Relaxed structures from a DFT study of an adlayer of NO on W(110)

They can include metastable forms and reference structures, such as a clean host or a free molecule. Learned potentials proposed many of the starting structures, and made any amorphous part.

A slab (N21O21W64), relaxed in rev-vdW-DF2 with the first 32 atoms held:
106
Lattice="10.9878 0 0 -3.6626 10.3594 0 0 0 22.5" pbc="T T F"
W 0 0 6
W 2.747 0 6
W 5.494 0 6
W 8.241 0 6
W -0.916 2.59 6
W 1.831 2.59 6
W 4.578 2.59 6
W 7.325 2.59 6
W -1.831 5.18 6
W 0.916 5.18 6
W 3.663 5.18 6
W 6.41 5.18 6
W -2.747 7.769 6
W 0 7.769 6
W 2.747 7.769 6
W 5.494 7.769 6
W 0.916 1.295 8.243
W 3.663 1.295 8.243
W 6.41 1.295 8.243
W 9.156 1.295 8.243
W 0 3.885 8.243
W 2.747 3.885 8.243
W 5.494 3.885 8.243
W 8.241 3.885 8.243
W -0.916 6.475 8.243
W 1.831 6.475 8.243
W 4.578 6.475 8.243
W 7.325 6.475 8.243
W -1.831 9.064 8.243
W 0.916 9.064 8.243
W 3.663 9.064 8.243
W 6.41 9.064 8.243
W 6.398 5.189 10.444
W 8.215 0.007 10.5
W 10.977 0.005 10.47
W -0.911 2.584 10.46
W 1.841 2.58 10.451
W 4.59 2.58 10.546
W 7.302 2.571 10.482
W -1.827 5.185 10.481
W 0.924 5.176 10.453
W 3.671 5.177 10.498
W -2.745 7.781 10.483
W 0.006 7.769 10.46
W 2.743 7.78 10.518
W 5.481 7.78 10.453
W -0.897 10.357 10.463
W 1.821 10.346 10.595
W 8.268 3.86 12.622
W 9.179 1.297 12.723
W 0.918 1.361 12.69
W 2.744 3.772 12.707
W -0.015 3.95 12.735
W 1.839 6.368 12.708
W 7.322 6.429 12.706
W 6.391 9.03 12.722
W -1.858 9.142 12.679
W 3.657 1.156 12.816
W 5.543 4.05 12.768
W -0.928 6.536 12.759
W 4.584 6.618 12.757
W 3.629 9.18 12.833
W 6.423 1.439 12.935
W 0.844 8.847 12.923
N 2.188 0.58 14.142
N 7.169 4.764 14.11
N 10.527 1.177 14.236
N 1.076 3.012 14.161
N 9.486 3.629 14.212
N 2.426 5.202 14.223
N -0.034 5.459 14.22
N 8.665 6.446 14.23
N 6.191 7.253 14.164
N -0.906 8.193 14.221
N -3.21 9.139 14.216
N 8.02 1.681 14.326
N 3.473 3.018 14.341
N 4.827 5.191 14.273
N 3.809 7.654 14.297
N 5.258 9.621 14.261
N 5.982 2.83 14.371
N 1.45 7.408 14.376
N 2.992 10.187 14.444
N 4.652 1.141 14.523
N 0.861 9.455 14.723
O 7.181 4.799 15.329
O 2.156 0.493 15.367
O 10.561 1.16 15.43
O 1.109 2.986 15.376
O 9.504 3.598 15.409
O 2.418 5.172 15.416
O 0.023 5.425 15.423
O 8.659 6.395 15.421
O 6.202 7.297 15.381
O -0.997 8.134 15.431
O -3.188 9.156 15.409
O 8.076 1.781 15.514
O 3.464 3.077 15.516
O 4.831 5.193 15.467
O 3.805 7.604 15.495
O 5.312 9.68 15.456
O 6.068 2.925 15.553
O 1.421 7.274 15.554
O 3.084 10.191 15.633
O 4.677 1.248 15.698
O 0.799 9.36 15.87
